Relaxed structures: Si0.78125Ge0.21875/Ge on Si0.5Ge0.5(001)

Each layer is strained to the substrate's lattice, and an alloy is one quasirandom cell.

A superlattice of the two layers (Ge57Si39), relaxed in r2SCAN:
96
Lattice="7.8362 0 0 0 7.8362 0 0 0 33.4657" pbc="T T T"
Si 3.925 0.004 0.698
Si 7.83 0.004 0.689
Ge 3.924 3.917 0.708
Si 7.832 3.914 0.703
Si 1.954 0.023 2.004
Si 1.934 3.896 2.047
Si 5.883 7.835 2.038
Si 5.904 3.919 2.071
Si 1.952 1.945 3.377
Si 5.885 1.951 3.388
Ge 1.951 5.892 3.388
Si 5.886 5.886 3.399
Si 3.915 1.93 4.706
Si 0.004 1.951 4.732
Si 3.939 5.907 4.743
Si 7.817 5.886 4.764
Si 3.921 0.013 6.095
Si 7.834 0.008 6.089
Si 0.022 3.912 6.07
Ge 3.895 3.907 6.074
Si 1.951 0.022 7.426
Si 5.886 0.026 7.432
Si 1.93 3.897 7.452
Ge 5.907 3.893 7.459
Si 5.909 1.926 8.814
Si 1.925 1.951 8.79
Ge 1.95 5.886 8.815
Ge 5.885 5.913 8.839
Ge 3.916 1.928 10.146
Si 0 1.948 10.175
Si 0.005 5.886 10.225
Si 3.912 5.906 10.197
Si 0.002 0.01 11.544
Si 7.833 3.906 11.531
Ge 3.921 3.932 11.551
Si 3.915 7.823 11.559
Si 1.954 0.025 12.879
Si 5.882 0.001 12.891
Si 1.93 3.891 12.89
Si 5.906 3.915 12.91
Si 1.955 1.956 14.242
Si 5.881 1.954 14.239
Ge 1.949 5.878 14.242
Si 5.886 5.88 14.24
Si 3.919 1.958 15.567
Si 7.834 1.954 15.577
Si 3.943 5.877 15.585
Si 7.81 5.881 15.603
Ge 3.922 0.003 16.957
Ge 7.831 0.005 16.97
Ge 3.923 3.915 16.958
Ge 7.831 3.912 16.963
Ge 1.962 0 18.4
Ge 5.874 0.006 18.409
Ge 1.961 3.917 18.396
Ge 5.875 3.912 18.405
Ge 1.96 1.96 19.837
Ge 5.876 1.96 19.846
Ge 1.96 5.876 19.836
Ge 5.876 5.876 19.837
Ge 0.002 1.958 21.276
Ge 3.916 1.959 21.278
Ge 0 5.877 21.273
Ge 3.918 5.876 21.275
Ge 0.001 -0.001 22.712
Ge 0.001 3.918 22.711
Ge 3.917 3.918 22.712
Ge 3.917 7.835 22.712
Ge 1.959 -0.001 24.149
Ge 5.877 0 24.148
Ge 1.959 3.918 24.149
Ge 5.877 3.918 24.148
Ge 1.959 1.959 25.585
Ge 5.877 1.959 25.585
Ge 1.96 5.877 25.585
Ge 5.877 5.877 25.585
Ge 0 1.96 27.021
Ge 3.918 1.959 27.022
Ge 0.001 5.876 27.019
Ge 3.918 5.877 27.022
Ge 3.918 0 28.459
Ge 0.001 3.919 28.459
Ge 3.918 3.919 28.46
Ge 0.001 7.835 28.453
Ge 1.955 0 29.894
Ge 1.959 3.918 29.899
Ge 5.878 3.919 29.895
Ge 5.881 7.835 29.89
Ge 1.956 1.956 31.334
Ge 5.881 1.956 31.324
Ge 1.954 5.88 31.333
Ge 5.882 5.88 31.331
Ge 3.925 1.936 32.757
Ge 7.83 1.961 32.775
Ge -0.001 5.875 32.783
Ge 3.919 5.903 32.762
